Relaxed structures: HfTaSi

Films of HfTaSi with (001) faces were cut to different thicknesses. Each has the bulk's composition, and bare surfaces. Indices refer to the conventional cell of the ordered crystal (I4/mmm). The in-plane lattice was held at the bulk's, and all atoms relaxed.

HfTaSi (I4/mmm), relaxed in PBEsol (our DFT code):
{"group": "I4/mmm", "cell": {"a": 3.799, "c": 14.469}, "sites": [["Hf", "4e", 0, 0, 0.1775], ["Si", "4e", 0, 0, 0.3658], ["Ta", "4c", 0, 0.5, 0]]}

HfTaSi (I4/mmm), relaxed in vdW-DF-cx (VASP):
{"group": "I4/mmm", "cell": {"a": 3.81, "c": 14.495}, "sites": [["Hf", "4e", 0, 0, 0.1774], ["Si", "4e", 0, 0, 0.3655], ["Ta", "4c", 0, 0.5, 0]]}

The (001) surface of HfTaSi (I4/mmm), 7.2 Å film, relaxed in r2SCAN (our DFT code):
6
Lattice="3.8235 0 0 0 3.8235 0 0 0 18.1502" pbc="T T F"
Hf 1.912 1.912 6.717
Si 0 0 7.088
Ta 1.912 0 9.075
Ta 0 1.912 9.075
Si 0 0 11.063
Hf 1.912 1.912 11.433

The (001) surface of HfTaSi (I4/mmm), 7.2 Å film, relaxed in PBEsol (our DFT code):
6
Lattice="3.7994 0 0 0 3.7994 0 0 0 18.1502" pbc="T T F"
Hf 1.9 1.9 6.727
Si 0 0 7.094
Ta 1.9 0 9.075
Ta 0 1.9 9.075
Si 0 0 11.056
Hf 1.9 1.9 11.423

The (001) surface of HfTaSi (I4/mmm), 7.2 Å film, relaxed in vdW-DF-cx (VASP):
6
Lattice="3.8099 0 0 0 3.8099 0 0 0 18.1502" pbc="T T F"
Hf 1.905 1.905 6.725
Si 0 0 7.083
Ta 1.905 0 9.075
Ta 0 1.905 9.075
Si 0 0 11.067
Hf 1.905 1.905 11.425

The (001) surface of HfTaSi (I4/mmm), 14.5 Å film, relaxed in r2SCAN (our DFT code):
12
Lattice="3.8235 0 0 0 3.8235 0 0 0 25.3936" pbc="T T F"
Hf 1.912 1.912 6.716
Si 0 0 7.103
Ta 1.912 0 9.075
Ta 0 1.912 9.075
Si 0 0 11.026
Hf 1.912 1.912 11.614
Hf 0 0 13.78
Si 1.912 1.912 14.367
Ta 1.912 0 16.319
Ta 0 1.912 16.319
Si 1.912 1.912 18.291
Hf 0 0 18.678

The (001) surface of HfTaSi (I4/mmm), 14.5 Å film, relaxed in PBEsol (our DFT code):
12
Lattice="3.7994 0 0 0 3.7994 0 0 0 25.3936" pbc="T T F"
Hf 1.9 1.9 6.739
Si 0 0 7.125
Ta 1.9 0 9.093
Ta 0 1.9 9.093
Si 0 0 11.039
Hf 1.9 1.9 11.62
Hf 0 0 13.773
Si 1.9 1.9 14.355
Ta 1.9 0 16.301
Ta 0 1.9 16.301
Si 1.9 1.9 18.269
Hf 0 0 18.655

The (001) surface of HfTaSi (I4/mmm), 14.5 Å film, relaxed in vdW-DF-cx (VASP):
12
Lattice="3.8099 0 0 0 3.8099 0 0 0 25.3936" pbc="T T F"
Hf 1.905 1.905 6.731
Si 0 0 7.107
Ta 1.905 0 9.086
Ta 0 1.905 9.086
Si 0 0 11.04
Hf 1.905 1.905 11.617
Hf 0 0 13.777
Si 1.905 1.905 14.354
Ta 1.905 0 16.308
Ta 0 1.905 16.308
Si 1.905 1.905 18.287
Hf 0 0 18.662

The (001) surface of HfTaSi (I4/mmm), 21.7 Å film, relaxed in r2SCAN (our DFT code):
18
Lattice="3.8235 0 0 0 3.8235 0 0 0 32.637" pbc="T T F"
Hf 1.912 1.912 6.711
Si 0 0 7.09
Ta 1.912 0 9.062
Ta 0 1.912 9.062
Si 0 0 11.015
Hf 1.912 1.912 11.61
Hf 0 0 13.755
Si 1.912 1.912 14.369
Ta 1.912 0 16.319
Ta 0 1.912 16.319
Si 1.912 1.912 18.268
Hf 0 0 18.882
Hf 1.912 1.912 21.027
Si 0 0 21.622
Ta 1.912 0 23.575
Ta 0 1.912 23.575
Si 0 0 25.547
Hf 1.912 1.912 25.926

The (001) surface of HfTaSi (I4/mmm), 21.7 Å film, relaxed in PBEsol (our DFT code):
18
Lattice="3.7994 0 0 0 3.7994 0 0 0 32.637" pbc="T T F"
Hf 1.9 1.9 6.754
Si 0 0 7.132
Ta 1.9 0 9.099
Ta 0 1.9 9.099
Si 0 0 11.047
Hf 1.9 1.9 11.637
Hf 0 0 13.768
Si 1.9 1.9 14.374
Ta 1.9 0 16.319
Ta 0 1.9 16.319
Si 1.9 1.9 18.263
Hf 0 0 18.869
Hf 1.9 1.9 21
Si 0 0 21.59
Ta 1.9 0 23.538
Ta 0 1.9 23.538
Si 0 0 25.505
Hf 1.9 1.9 25.883

The (001) surface of HfTaSi (I4/mmm), 21.7 Å film, relaxed in vdW-DF-cx (VASP):
18
Lattice="3.8099 0 0 0 3.8099 0 0 0 32.637" pbc="T T F"
Hf 1.905 1.905 6.739
Si 0 0 7.106
Ta 1.905 0 9.085
Ta 0 1.905 9.085
Si 0 0 11.04
Hf 1.905 1.905 11.626
Hf 0 0 13.764
Si 1.905 1.905 14.366
Ta 1.905 0 16.319
Ta 0 1.905 16.319
Si 1.905 1.905 18.271
Hf 0 0 18.873
Hf 1.905 1.905 21.011
Si 0 0 21.597
Ta 1.905 0 23.552
Ta 0 1.905 23.552
Si 0 0 25.531
Hf 1.905 1.905 25.898
